Relaxed point defects in W2SeS3 (P63/mmc)

Each is one defect in a periodic cell, named by the atoms that it adds and removes. Nearby atoms may have rearranged, and its site needn't be the most stable one. Unless it was free, the lattice is the bulk crystal's, which may come from another functional.

W in place of one S atom (S35Se12W25, charge -1, atomic moments summing to 2.6 μB), loosely relaxed in r2SCAN+rVV10:
72
Lattice="9.6013 5.5433 0 0 11.0866 0 0 0 12.6979" pbc="T T T"
Se 0.044 3.711 1.464
Se 3.247 9.248 1.462
Se 6.454 14.8 1.475
S 3.252 3.712 1.603
S 1.648 6.479 1.605
S 4.859 6.482 1.618
S 8.042 6.48 1.618
S 6.45 9.241 1.615
S 0.04 9.251 1.609
S 1.649 12.018 1.598
S 4.847 12.024 1.6
S 8.047 12.017 1.608
W 0.054 1.834 3.148
W 1.673 4.642 3.161
W 4.825 4.646 3.168
W 0.045 7.401 3.161
W 3.248 7.377 3.161
W 6.454 7.405 3.184
W 1.622 10.185 3.158
W 4.869 10.189 3.159
W 8.022 10.185 3.169
W 3.246 12.95 3.155
W 6.448 12.919 3.16
W 8.076 15.736 3.178
S 3.247 3.704 4.715
S 1.647 6.478 4.712
S 4.844 6.478 4.724
S 0.054 9.244 4.719
S 6.442 9.258 4.724
S 1.649 12.023 4.706
S 4.843 12.025 4.709
S 8.047 12.023 4.716
S 8.089 6.496 4.753
Se 0.049 3.696 4.862
Se 3.247 9.251 4.852
Se 6.447 14.79 4.86
W 9.432 7.306 7.511
Se 3.104 1.84 7.815
Se 6.425 7.397 7.83
Se 9.559 12.912 7.826
S 1.544 4.576 7.95
S 4.774 4.609 7.959
S 7.988 4.633 7.973
S 3.164 7.377 7.954
S 7.97 10.116 7.959
S 1.531 10.17 7.959
S 4.751 10.153 7.961
S 6.352 12.921 7.956
W 1.49 0.912 9.497
W 3.161 3.714 9.501
W 6.366 3.678 9.516
W 1.586 6.43 9.508
W 4.744 6.444 9.511
W 7.986 6.431 9.549
W 3.157 9.222 9.512
W 9.559 9.19 9.496
W 6.354 9.264 9.519
W 4.774 11.986 9.51
W 7.933 11.977 9.511
W 9.562 14.783 9.52
S 1.565 4.597 11.058
S 4.762 4.607 11.063
S 3.157 7.372 11.06
S 9.553 7.38 11.07
S 1.555 10.149 11.065
S 7.962 10.144 11.065
S 4.746 10.158 11.065
S 6.352 12.917 11.062
S 7.966 15.66 11.093
Se 3.148 1.843 11.191
Se 6.339 7.394 11.224
Se 9.563 12.901 11.2

W in place of one S atom (S35Se12W25, charge -3, atomic moments summing to 0.9 μB), loosely relaxed in r2SCAN+rVV10:
72
Lattice="9.6013 5.5433 0 0 11.0866 0 0 0 12.6979" pbc="T T T"
Se 6.42 3.721 1.59
Se 3.153 9.271 1.595
S 3.198 3.692 1.714
S 1.581 6.447 1.714
S 4.826 6.488 1.728
S 6.38 9.239 1.731
Se 9.59 9.162 1.674
S 4.75 12.03 1.725
S 7.997 11.98 1.714
S 9.596 14.79 1.741
S 1.526 0.966 1.843
S 8.046 6.509 1.836
W 3.166 1.904 3.303
W 1.644 4.605 3.28
W 4.766 4.64 3.272
W 3.185 7.366 3.254
W 6.403 7.439 3.315
W 1.523 10.185 3.328
W 4.799 10.188 3.277
W 7.94 10.151 3.293
W 6.392 12.902 3.251
W 9.584 12.922 3.275
W 8.049 15.718 3.316
W 9.589 7.37 3.49
S 1.596 6.463 4.813
S 4.777 6.472 4.821
S 4.79 12.026 4.816
S 7.977 12.009 4.82
S 3.202 3.722 4.861
S 6.367 9.27 4.863
S 9.587 14.744 4.867
S 7.947 6.428 5.033
Se 3.188 9.227 4.96
Se 6.382 14.767 4.951
S 1.589 0.921 5.1
Se 9.598 9.315 5.234
W 9.551 7.277 6.687
Se 3.221 1.871 7.69
Se 0.02 7.35 7.724
Se 6.424 7.422 7.69
S 1.653 4.615 7.821
S 1.598 10.136 7.813
S 7.986 10.158 7.832
S 8.042 15.677 7.81
S 4.844 4.628 7.855
S 3.22 7.385 7.866
S 4.793 10.173 7.858
S 6.411 12.925 7.867
W 1.543 0.93 9.259
W 0.028 3.634 9.266
W 8.086 6.456 9.275
W 3.231 3.727 9.389
W 1.645 6.437 9.415
W 4.801 6.448 9.417
W 0.017 9.244 9.382
W 3.213 9.236 9.413
W 6.404 9.271 9.395
W 4.836 11.991 9.423
W 7.994 11.985 9.416
W 6.428 14.776 9.412
S 0.015 1.841 10.811
S 1.581 4.568 10.91
S 8.039 4.649 10.914
S 8.061 10.113 10.91
S 1.597 10.205 10.905
Se 3.158 1.831 11.048
S 4.822 4.608 10.967
S 3.217 7.386 10.969
S 4.81 10.154 10.973
S 6.418 12.931 10.971
Se 0.018 7.386 11.103
Se 6.468 7.375 11.054

W in place of one Se atom (S36Se11W25, charge +2), loosely relaxed in r2SCAN+rVV10:
72
Lattice="9.6013 5.5433 0 0 11.0866 0 0 0 12.6979" pbc="T T T"
Se 6.397 3.704 1.395
Se 3.197 9.247 1.395
W 9.597 9.271 1.376
S 1.608 0.983 1.538
S 3.157 3.669 1.541
S 1.549 6.458 1.537
S 4.774 6.463 1.53
S 7.99 6.522 1.534
S 6.434 9.222 1.538
S 4.826 12.002 1.531
S 8.039 12 1.538
S 9.597 14.818 1.529
W 1.567 4.611 3.118
W 4.754 4.631 3.084
W 8.019 4.663 3.084
W 3.177 7.363 3.084
W 6.362 7.382 3.098
W 9.598 7.441 3.106
W 1.573 10.208 3.083
W 4.837 10.172 3.088
W 8.022 10.157 3.125
W 3.236 12.919 3.1
W 6.416 12.908 3.087
W 9.594 12.985 3.1
S 1.631 0.944 4.649
S 4.76 6.453 4.643
S 7.963 6.489 4.649
S 4.836 11.997 4.648
S 9.599 14.837 4.643
S 3.209 3.665 4.654
S 1.568 6.504 4.653
S 6.384 9.206 4.658
S 8.025 12.051 4.657
Se 6.397 3.709 4.774
Se 3.193 9.245 4.774
Se 9.597 9.247 4.906
Se 0.003 7.388 7.882
Se 6.403 7.388 7.882
Se 3.204 12.931 7.882
S 0.003 1.841 8.022
S 1.606 4.618 8.024
S 4.801 4.611 8.019
S 8 4.621 8.017
S 3.197 7.388 8.018
S 1.607 10.163 8.019
S 4.807 10.155 8.017
S 8.003 10.16 8.024
S 6.409 12.931 8.017
W 0.006 3.69 9.564
W 3.202 3.716 9.581
W 1.624 6.45 9.581
W 4.776 6.449 9.571
W 8.027 6.452 9.579
W 3.206 9.234 9.572
W 0.002 9.267 9.571
W 6.405 9.26 9.579
W 1.582 11.997 9.58
W 4.833 11.99 9.569
W 7.984 11.994 9.58
W 6.407 14.778 9.572
S 0.002 1.864 11.142
S 1.584 4.606 11.144
S 4.806 4.616 11.125
S 3.202 7.389 11.126
S 8.024 10.148 11.143
S 1.605 10.157 11.125
S 4.802 10.159 11.125
S 6.403 12.933 11.125
S 8.003 15.703 11.125
Se 0.002 7.398 11.262
Se 6.396 7.384 11.261
Se 3.214 12.925 11.261

W in place of one Se atom (S36Se11W25, charge -2), loosely relaxed in r2SCAN+rVV10:
72
Lattice="9.6013 5.5433 0 0 11.0866 0 0 0 12.6979" pbc="T T T"
W 0.756 4.126 0.983
Se 6.385 3.726 1.396
Se 3.22 9.215 1.396
S 1.614 0.976 1.501
S 3.038 3.623 1.504
S 1.451 6.363 1.514
S 4.782 6.462 1.486
S 8.066 6.54 1.487
S 0.018 9.26 1.514
S 6.499 9.267 1.488
S 4.825 12.023 1.515
S 8.051 12.002 1.504
W 0.078 1.942 3.025
W 6.427 7.413 3.024
W 8.117 10.189 3.03
W 4.734 4.663 3.077
W 8.057 4.678 3.053
W 3.203 7.319 3.079
W 1.588 10.194 3.068
W 4.879 10.191 3.053
W 3.215 12.904 3.096
W 6.42 12.916 3.07
W 9.577 12.971 3.096
W 1.673 4.66 3.257
S 1.594 0.938 4.616
S 4.842 6.492 4.614
S 8.036 6.535 4.568
S 6.471 9.246 4.572
S 0.009 9.299 4.637
S 4.848 11.999 4.634
S 8.012 12.002 4.616
S 3.283 3.643 4.713
Se 6.419 3.736 4.738
S 1.592 6.565 4.711
Se 3.243 9.24 4.735
Se 0.024 3.71 4.838
Se 3.156 1.841 7.906
Se 6.353 7.367 7.927
Se 9.571 12.91 7.906
S 4.756 4.583 8.042
S 7.96 4.601 8.041
S 3.145 7.376 8.043
S 9.569 7.374 8.043
S 4.762 10.142 8.041
S 7.97 10.148 8.039
S 6.364 12.918 8.04
S 1.557 4.598 8.079
S 1.565 10.146 8.052
W 1.538 0.906 9.614
W 3.165 3.698 9.626
W 6.364 3.677 9.599
W 1.585 6.44 9.622
W 4.699 6.41 9.603
W 8.009 6.43 9.602
W 3.167 9.218 9.602
W 9.549 9.21 9.606
W 6.372 9.272 9.602
W 4.783 11.977 9.594
W 7.946 11.971 9.609
W 9.556 14.788 9.601
S 1.499 4.558 11.248
S 4.77 4.589 11.174
S 7.963 4.6 11.157
S 3.158 7.38 11.173
S 9.573 7.389 11.191
S 1.565 10.141 11.155
S 4.763 10.149 11.155
S 7.982 10.147 11.187
S 6.361 12.918 11.154
Se 3.168 1.828 11.309
Se 6.355 7.369 11.273
Se 9.562 12.913 11.305

W in place of one Se atom (S36Se11W25, charge -4), relaxed in r2SCAN+rVV10:
72
Lattice="9.6013 5.5433 0 0 11.0866 0 0 0 12.6979" pbc="T T T"
W 9.597 9.243 0.239
Se 6.4 3.696 1.377
Se 3.201 9.243 1.377
S 1.621 0.943 1.46
S 3.195 3.669 1.459
S 1.567 6.477 1.456
S 4.763 6.452 1.49
S 7.978 6.494 1.457
S 6.406 9.217 1.461
S 4.826 11.996 1.498
S 8.022 12.02 1.461
S 9.596 14.823 1.492
W 1.557 4.598 2.909
W 9.599 7.441 2.91
W 8.04 10.142 2.914
W 6.378 7.388 3.022
W 3.208 12.93 3.028
W 9.593 12.956 3.023
W 4.761 4.633 3.054
W 8.022 4.651 3.055
W 3.185 7.359 3.054
W 1.569 10.192 3.055
W 4.834 10.173 3.059
W 6.409 12.902 3.059
S 1.562 0.971 4.549
S 3.142 3.706 4.548
S 1.569 6.42 4.545
S 8.027 6.521 4.545
S 6.457 9.245 4.546
S 8.023 11.96 4.547
Se 0 3.697 4.629
S 4.796 6.469 4.605
S 4.798 12.013 4.609
S 9.598 14.787 4.605
Se 6.398 3.7 4.745
Se 3.197 9.241 4.745
Se 0.004 7.398 7.945
Se 6.402 7.392 7.944
Se 3.211 12.933 7.947
S 4.77 4.608 8.082
S 8.006 4.66 8.086
S 3.172 7.373 8.087
S 4.835 10.15 8.079
S 1.6 10.201 8.08
S 6.433 12.918 8.078
S 0.001 1.945 8.207
S 1.52 4.576 8.206
S 8.081 10.121 8.207
W 4.767 6.446 9.631
W 3.205 9.246 9.612
W 0.006 9.287 9.631
W 4.852 11.987 9.628
W 6.402 14.781 9.612
W 1.608 0.957 9.661
W 3.178 3.679 9.661
W 1.574 6.454 9.663
W 8.003 6.503 9.663
W 6.424 9.225 9.661
W 8.028 12.005 9.661
W 9.598 9.244 9.883
S 4.805 4.61 11.177
S 7.995 4.629 11.173
S 3.194 7.399 11.173
S 1.616 10.171 11.178
S 4.802 10.155 11.178
S 6.412 12.945 11.178
Se 0.002 7.426 11.353
Se 6.377 7.379 11.354
Se 3.237 12.918 11.353
S 0.012 1.825 11.501
S 1.627 4.628 11.498
S 7.972 10.186 11.516

W in place of one Se atom (S36Se11W25, charge +1, atomic moments summing to 0.9 μB), loosely relaxed in r2SCAN+rVV10:
72
Lattice="9.6013 5.5433 0 0 11.0866 0 0 0 12.6979" pbc="T T T"
W 0.04 3.737 1.288
Se 6.395 3.706 1.405
Se 3.198 9.242 1.406
S 1.594 0.988 1.55
S 1.539 6.437 1.547
S 4.774 6.465 1.539
S 7.997 6.544 1.545
S 4.819 12.005 1.538
S 9.594 14.814 1.537
S 3.137 3.676 1.55
S 6.456 9.218 1.552
S 8.046 11.984 1.553
W 4.749 4.636 3.092
W 8.022 4.667 3.089
W 3.177 7.356 3.094
W 6.367 7.386 3.107
W 9.591 7.453 3.126
W 8.04 10.143 3.136
W 1.568 10.204 3.089
W 4.84 10.174 3.092
W 3.221 12.923 3.106
W 6.413 12.906 3.094
W 9.59 12.974 3.107
W 1.568 4.617 3.154
S 4.828 12 4.649
S 9.598 14.83 4.65
S 1.623 0.939 4.653
S 3.208 3.667 4.668
S 1.57 6.505 4.674
S 4.764 6.455 4.656
S 7.972 6.485 4.661
S 6.387 9.221 4.663
S 8.013 12.043 4.658
Se 6.397 3.71 4.773
Se 3.195 9.245 4.774
Se 9.592 9.245 4.912
Se 0.003 7.388 7.875
Se 6.403 7.388 7.874
Se 3.204 12.931 7.874
S 0.002 1.84 8.014
S 1.607 4.619 8.015
S 4.803 4.612 8.013
S 8.001 4.62 8.012
S 3.198 7.389 8.012
S 1.607 10.162 8.013
S 4.806 10.156 8.012
S 8.002 10.161 8.016
S 6.408 12.931 8.011
W 0.005 3.69 9.554
W 3.202 3.716 9.572
W 4.777 6.45 9.566
W 1.624 6.451 9.572
W 8.026 6.452 9.572
W 3.206 9.235 9.567
W 0.002 9.266 9.566
W 6.405 9.26 9.573
W 1.582 11.996 9.572
W 4.832 11.991 9.564
W 7.984 11.995 9.573
W 6.407 14.778 9.566
S 0.002 1.863 11.131
S 1.585 4.606 11.132
S 4.806 4.615 11.118
S 3.202 7.389 11.121
S 8.023 10.148 11.133
S 1.605 10.158 11.12
S 4.802 10.16 11.12
S 6.403 12.933 11.12
S 8.003 15.703 11.121
Se 0.002 7.396 11.259
Se 6.397 7.385 11.258
Se 3.212 12.926 11.257

W in place of one Se atom (S36Se11W25, charge -1, atomic moments summing to 0.8 μB), loosely relaxed in r2SCAN+rVV10:
72
Lattice="9.6013 5.5433 0 0 11.0866 0 0 0 12.6979" pbc="T T T"
W 0.726 4.116 1.008
Se 6.387 3.725 1.42
Se 3.219 9.219 1.419
S 1.613 0.979 1.529
S 3.038 3.624 1.532
S 1.458 6.37 1.539
S 4.788 6.465 1.512
S 8.067 6.547 1.518
S 0.013 9.263 1.538
S 6.506 9.265 1.518
S 4.824 12.017 1.541
S 8.05 12.001 1.53
W 0.077 1.949 3.059
W 4.74 4.668 3.098
W 8.054 4.68 3.076
W 3.21 7.324 3.1
W 6.426 7.413 3.052
W 1.583 10.196 3.089
W 4.878 10.186 3.076
W 8.124 10.186 3.062
W 3.214 12.902 3.121
W 6.419 12.912 3.091
W 9.574 12.973 3.119
W 1.653 4.653 3.266
S 1.598 0.938 4.641
S 4.837 6.49 4.636
S 8.038 6.532 4.596
S 6.472 9.248 4.598
S 8.013 12.007 4.642
S 3.276 3.652 4.724
S 1.595 6.559 4.724
S 0.006 9.299 4.657
S 4.848 11.995 4.655
Se 6.418 3.732 4.757
Se 3.237 9.242 4.754
Se 0.028 3.714 4.867
Se 3.16 1.839 7.89
Se 6.358 7.369 7.888
Se 9.573 12.91 7.89
S 4.753 4.592 8.031
S 7.961 4.602 8.019
S 3.15 7.367 8.031
S 9.566 7.372 8.022
S 1.568 10.145 8.024
S 4.763 10.141 8.018
S 7.966 10.145 8.021
S 6.367 12.918 8.019
S 1.559 4.599 8.061
W 1.54 0.898 9.587
W 3.159 3.697 9.609
W 6.365 3.678 9.577
W 1.581 6.434 9.607
W 4.727 6.428 9.583
W 7.995 6.434 9.577
W 3.167 9.217 9.579
W 9.55 9.209 9.582
W 6.367 9.253 9.577
W 4.788 11.976 9.572
W 7.945 11.976 9.584
W 9.562 14.79 9.575
S 4.77 4.598 11.143
S 7.964 4.603 11.128
S 3.164 7.376 11.144
S 1.566 10.142 11.131
S 4.766 10.146 11.128
S 6.362 12.918 11.129
S 1.504 4.563 11.217
S 9.566 7.38 11.155
S 7.973 10.143 11.153
Se 6.362 7.372 11.262
Se 3.171 12.904 11.28
Se 9.557 12.923 11.278

W in place of one Se atom (S36Se11W25, charge -3, atomic moments summing to 0.9 μB), loosely relaxed in r2SCAN+rVV10:
72
Lattice="9.6013 5.5433 0 0 11.0866 0 0 0 12.6979" pbc="T T T"
W 0.036 3.69 0.3
Se 6.391 3.699 1.371
Se 3.192 9.247 1.371
S 1.602 0.956 1.455
S 3.172 3.676 1.454
S 1.559 6.478 1.451
S 4.759 6.458 1.484
S 7.97 6.495 1.451
S 6.402 9.219 1.454
S 4.814 12.002 1.492
S 8.018 12.017 1.454
S 9.588 14.821 1.485
W 1.548 4.61 2.92
W 9.581 7.444 2.917
W 8.043 10.136 2.905
W 3.196 1.849 3.02
W 4.749 4.638 3.043
W 8.016 4.652 3.046
W 3.179 7.361 3.045
W 6.375 7.389 3.016
W 1.557 10.197 3.043
W 4.829 10.178 3.046
W 6.401 12.902 3.046
W 9.589 12.956 3.016
S 1.556 0.973 4.544
S 3.138 3.707 4.546
S 1.565 6.431 4.546
S 8.016 6.517 4.545
S 6.452 9.249 4.537
S 8.016 11.96 4.537
S 4.788 6.471 4.597
Se 9.594 9.244 4.637
S 4.79 12.016 4.596
S 9.592 14.79 4.597
Se 6.388 3.702 4.732
Se 3.189 9.246 4.732
Se 6.409 7.393 7.95
Se 3.203 1.852 7.978
Se 0.007 7.39 7.955
S 4.775 4.602 8.093
S 8.008 4.65 8.091
S 3.18 7.379 8.091
S 4.84 10.149 8.09
S 1.605 10.204 8.093
S 6.439 12.913 8.091
S 0.005 1.93 8.199
S 1.538 4.582 8.197
S 8.083 10.12 8.205
W 4.774 6.446 9.635
W 3.212 9.248 9.626
W 0.011 9.283 9.637
W 4.859 11.983 9.641
W 6.407 14.776 9.625
W 1.587 0.942 9.69
W 3.185 3.707 9.689
W 1.596 6.454 9.671
W 8.012 6.488 9.668
W 6.431 9.23 9.672
W 8.027 11.994 9.677
W 0.013 3.696 9.861
S 4.822 4.617 11.193
S 3.209 7.403 11.183
S 1.616 10.156 11.194
S 4.81 10.153 11.191
S 6.418 12.94 11.193
S 8.001 15.704 11.183
S 1.648 4.653 11.436
Se 0.009 7.424 11.357
Se 6.382 7.376 11.356
S 9.599 7.355 11.447
Se 3.241 12.917 11.358
S 8.012 10.16 11.489

One S vacancy (S83Se28W56, charge -2), relaxed in r2SCAN+rVV10:
167
Lattice="-6.4009 0 12.6979 -9.6013 -5.5433 -12.6979 -3.2004 -16.6299 0" pbc="T T T"
Se -12.801 -18.479 -11.22
S -11.204 -15.71 -11.077
S -11.202 -10.165 -11.082
S -9.6 -7.395 -11.085
W -12.801 -20.356 -9.532
W -11.179 -17.545 -9.52
W -12.802 -14.784 -9.523
W -9.603 -14.812 -9.523
W -11.226 -11.999 -9.527
W -9.601 -9.239 -9.529
W -11.176 -6.456 -9.53
W -8.025 -6.456 -9.529
S -14.399 -21.252 -7.975
S -9.604 -18.483 -7.965
S -11.204 -15.709 -7.968
S -12.802 -12.936 -7.971
S -11.201 -10.163 -7.974
S -8.003 -10.163 -7.973
S -9.601 -7.393 -7.975
S -8.004 -4.622 -7.974
Se -12.802 -18.488 -7.826
Se -9.602 -12.936 -7.834
Se -12.791 -14.789 -4.866
Se -6.385 -14.786 -4.883
Se -9.59 -9.248 -4.875
Se -15.841 -20.327 -4.832
S -14.393 -12.008 -4.75
S -12.778 -9.231 -4.751
S -4.819 -6.452 -4.751
Se -6.54 -3.704 -4.829
S -14.328 -17.596 -4.696
S -11.257 -17.599 -4.693
S -8.016 -17.564 -4.74
S -9.597 -14.798 -4.742
S -11.188 -12.019 -4.746
S -7.989 -12.018 -4.748
S -6.401 -9.233 -4.749
S -8.055 -6.451 -4.75
S -11.12 -6.447 -4.747
W -15.956 -18.423 -3.162
W -9.623 -18.428 -3.164
W -14.415 -15.713 -3.17
W -11.171 -15.716 -3.168
W -8.011 -15.728 -3.191
W -12.793 -12.902 -3.191
W -9.587 -12.943 -3.193
W -6.381 -12.909 -3.198
W -14.368 -10.169 -3.202
W -11.214 -10.186 -3.192
W -7.966 -10.186 -3.192
W -4.817 -10.172 -3.199
W -12.771 -7.384 -3.198
W -9.587 -7.392 -3.164
W -6.411 -7.386 -3.195
W -10.989 -4.669 -3.153
W -4.793 -4.625 -3.195
W -3.195 -1.84 -3.2
W -8.185 -4.685 -3.147
W -12.799 -18.456 -3.04
S -14.373 -6.455 -1.656
S -4.807 -6.455 -1.653
S -1.581 -0.916 -1.655
S -7.987 -17.556 -1.632
S -14.41 -17.51 -1.575
S -11.173 -17.517 -1.578
S -16.001 -14.763 -1.636
S -9.581 -14.778 -1.632
S -14.4 -12 -1.646
S -11.188 -12.017 -1.639
S -7.984 -12.02 -1.641
S -4.782 -12.008 -1.646
S -12.79 -9.232 -1.646
S -6.392 -9.235 -1.644
S -11.188 -6.468 -1.616
S -7.99 -6.476 -1.608
S -3.209 -3.685 -1.648
Se -15.934 -20.341 -1.514
Se -12.793 -14.764 -1.489
Se -6.376 -14.784 -1.511
Se -9.59 -9.267 -1.488
Se -3.196 -9.226 -1.511
S -9.587 -3.657 -1.528
Se -6.441 -3.711 -1.512
Se -12.803 -18.478 1.484
Se -16.003 -12.938 1.48
Se -9.6 -12.936 1.481
Se -12.8 -7.392 1.477
Se -6.401 -7.394 1.48
Se -3.202 -1.85 1.476
S -17.598 -21.251 1.613
S -16.004 -18.481 1.621
S -9.602 -18.481 1.62
S -14.402 -15.708 1.621
S -11.203 -15.706 1.62
S -8 -15.707 1.618
S -4.802 -15.708 1.613
S -12.802 -12.938 1.619
S -6.399 -12.937 1.619
S -14.402 -10.164 1.616
S -11.2 -10.164 1.618
S -8.001 -10.164 1.62
S -4.799 -10.167 1.621
S -9.602 -7.394 1.62
S -3.202 -7.395 1.618
S -11.203 -4.62 1.619
S -8.002 -4.62 1.62
S -4.804 -4.62 1.615
W -16.004 -20.326 3.174
W -14.429 -17.542 3.177
W -11.178 -17.54 3.175
W -8.024 -17.541 3.172
W -12.802 -14.783 3.175
W -9.599 -14.811 3.174
W -6.398 -14.784 3.171
W -14.379 -11.998 3.171
W -11.225 -11.998 3.173
W -7.975 -11.998 3.174
W -4.822 -12.002 3.176
W -12.802 -9.266 3.171
W -6.4 -9.268 3.174
W -9.601 -9.24 3.174
W -11.177 -6.454 3.173
W -8.026 -6.455 3.173
W -4.777 -6.453 3.172
W -9.603 -3.724 3.174
W -6.401 -3.697 3.174
W -3.201 -3.724 3.17
S -14.403 -15.707 4.729
S -11.201 -15.706 4.728
S -7.997 -15.707 4.728
S -12.802 -12.936 4.727
S -6.4 -12.94 4.729
S -11.202 -10.163 4.727
S -8.001 -10.164 4.728
S -4.799 -10.166 4.729
S -9.602 -7.393 4.728
S -11.205 -4.62 4.731
S -8.001 -4.62 4.728
S -4.801 -4.62 4.727
S -6.4 -1.85 4.727
Se -12.803 -18.479 4.867
Se -9.6 -12.936 4.865
Se -12.804 -7.391 4.865
Se -6.401 -7.393 4.865
Se -3.198 -1.848 4.863
Se -9.592 -9.235 7.813
Se -6.392 -3.686 7.807
S -11.186 -17.544 7.944
S -9.554 -14.77 7.941
S -11.181 -12.008 7.947
S -8 -6.458 7.943
S -9.625 -3.683 7.94
S -4.76 -0.907 7.944
S -7.96 -12.016 7.96
S -6.385 -9.244 7.953
W -11.146 -15.709 9.494
W -7.987 -15.71 9.501
W -9.575 -12.927 9.5
W -7.967 -10.175 9.506
W -9.604 -7.355 9.495
W -6.398 -7.384 9.498
W -8.033 -4.62 9.491
W -6.38 -1.811 9.491
S -8.002 -6.453 11.045
S -9.564 -14.775 11.052
S -7.988 -12.006 11.068
Se -6.396 -3.683 11.179

One W vacancy (S84Se28W55, charge -4), loosely relaxed in r2SCAN+rVV10:
167
Lattice="-6.4009 0 12.6979 -9.6013 -5.5433 -12.6979 -3.2004 -16.6299 0" pbc="T T T"
Se -12.806 -18.445 -11.145
S -11.21 -15.641 -11.083
S -11.199 -10.116 -11.077
S -9.606 -7.317 -11.059
W -11.207 -17.46 -9.522
W -9.612 -14.764 -9.524
W -12.804 -14.72 -9.524
W -11.226 -11.95 -9.525
W -9.601 -9.189 -9.525
W -11.244 -6.427 -9.525
W -7.965 -6.426 -9.53
S -14.497 -21.26 -7.998
S -9.652 -18.49 -7.999
S -11.209 -15.64 -7.964
S -12.8 -12.883 -7.966
S -11.199 -10.116 -7.972
S -8.002 -10.125 -7.973
S -9.603 -7.314 -7.993
S -7.931 -4.623 -8.015
Se -12.807 -18.424 -7.877
Se -9.602 -12.892 -7.838
Se -16.002 -20.326 -4.88
Se -12.802 -14.786 -4.874
Se -6.398 -14.782 -4.864
Se -9.6 -9.236 -4.872
Se -6.404 -3.696 -4.885
S -12.804 -20.323 -4.74
S -14.401 -17.558 -4.74
S -11.204 -17.556 -4.741
S -8 -17.554 -4.73
S -9.599 -14.783 -4.729
S -14.402 -12.011 -4.728
S -11.199 -12.011 -4.73
S -7.999 -12.012 -4.726
S -12.801 -9.235 -4.729
S -6.399 -9.24 -4.727
S -11.204 -6.464 -4.736
S -8 -6.465 -4.739
S -4.802 -6.466 -4.733
W -16.002 -18.452 -3.175
W -12.803 -18.476 -3.182
W -9.603 -18.451 -3.178
W -14.426 -15.726 -3.178
W -11.177 -15.724 -3.179
W -8.021 -15.719 -3.172
W -12.801 -12.909 -3.176
W -9.6 -12.936 -3.174
W -6.397 -12.909 -3.169
W -14.379 -10.175 -3.174
W -11.225 -10.176 -3.176
W -7.979 -10.177 -3.174
W -4.824 -10.181 -3.17
W -12.802 -7.388 -3.175
W -9.603 -7.36 -3.179
W -6.403 -7.39 -3.178
W -11.182 -4.63 -3.181
W -8.026 -4.631 -3.185
W -4.78 -4.63 -3.179
W -3.198 -1.845 -3.172
S -14.401 -17.558 -1.62
S -11.204 -17.556 -1.623
S -8.001 -17.555 -1.618
S -16 -14.784 -1.62
S -9.602 -14.783 -1.621
S -14.402 -12.011 -1.622
S -11.2 -12.011 -1.621
S -8 -12.012 -1.617
S -4.796 -12.013 -1.607
S -12.801 -9.235 -1.621
S -6.401 -9.236 -1.621
S -14.398 -6.464 -1.613
S -11.202 -6.463 -1.621
S -8.001 -6.464 -1.625
S -4.803 -6.466 -1.623
S -9.602 -3.693 -1.627
S -3.202 -3.694 -1.621
S -1.601 -0.921 -1.612
Se -16.001 -20.326 -1.469
Se -12.802 -14.785 -1.484
Se -6.398 -14.784 -1.464
Se -9.601 -9.236 -1.483
Se -3.199 -9.241 -1.475
Se -6.403 -3.695 -1.486
Se -12.835 -18.477 1.485
Se -16.003 -12.892 1.487
Se -9.594 -12.937 1.487
Se -12.77 -7.402 1.483
Se -6.397 -7.373 1.479
Se -3.242 -1.848 1.484
S -17.515 -21.266 1.633
S -16.053 -18.486 1.645
S -9.642 -18.482 1.614
S -14.427 -15.695 1.62
S -11.242 -15.705 1.619
S -8.066 -15.723 1.611
S -6.361 -12.952 1.65
S -12.808 -12.92 1.622
S -11.182 -10.166 1.619
S -7.983 -10.168 1.618
S -14.403 -10.126 1.622
S -4.796 -10.106 1.615
S -9.576 -7.404 1.615
S -3.199 -7.341 1.615
S -11.157 -4.639 1.608
S -7.997 -4.619 1.612
S -4.815 -4.603 1.614
S -4.892 -15.714 1.651
W -15.954 -20.375 3.168
W -14.455 -17.535 3.173
W -11.213 -17.54 3.173
W -8.079 -17.546 3.173
W -12.828 -14.77 3.173
W -9.642 -14.821 3.173
W -6.465 -14.836 3.174
W -14.377 -11.963 3.173
W -11.218 -11.996 3.173
W -7.962 -12.002 3.174
W -4.8 -11.921 3.178
W -12.775 -9.27 3.173
W -9.579 -9.244 3.173
W -6.395 -9.233 3.173
W -11.14 -6.464 3.171
W -8.014 -6.448 3.172
W -4.781 -6.426 3.173
W -9.586 -3.735 3.172
W -6.417 -3.691 3.172
W -3.225 -3.715 3.173
S -14.427 -15.695 4.726
S -11.242 -15.705 4.727
S -8.067 -15.723 4.735
S -6.364 -12.952 4.7
S -12.807 -12.92 4.724
S -11.181 -10.166 4.727
S -7.983 -10.168 4.727
S -4.797 -10.102 4.734
S -9.577 -7.404 4.73
S -11.161 -4.638 4.734
S -7.998 -4.62 4.732
S -4.816 -4.603 4.732
S -6.442 -1.852 4.731
Se -12.835 -18.477 4.86
Se -9.594 -12.937 4.859
Se -12.772 -7.399 4.859
Se -6.397 -7.372 4.866
Se -3.242 -1.848 4.863
Se -9.601 -9.243 7.832
Se -6.401 -3.691 7.832
S -11.201 -17.549 7.973
S -9.6 -14.78 7.975
S -11.198 -12.013 7.972
S -8.002 -12.014 7.969
S -6.403 -9.241 7.969
S -8 -6.468 7.97
S -9.601 -3.691 7.969
S -4.799 -0.919 7.969
W -11.177 -15.716 9.533
W -8.021 -15.716 9.529
W -9.601 -12.934 9.531
W -7.978 -10.182 9.527
W -9.602 -7.365 9.523
W -6.401 -7.394 9.524
W -8.025 -4.632 9.524
W -6.399 -1.816 9.527
S -9.598 -14.78 11.089
S -8.002 -12.014 11.089
S -8 -6.468 11.077
Se -6.4 -3.691 11.221
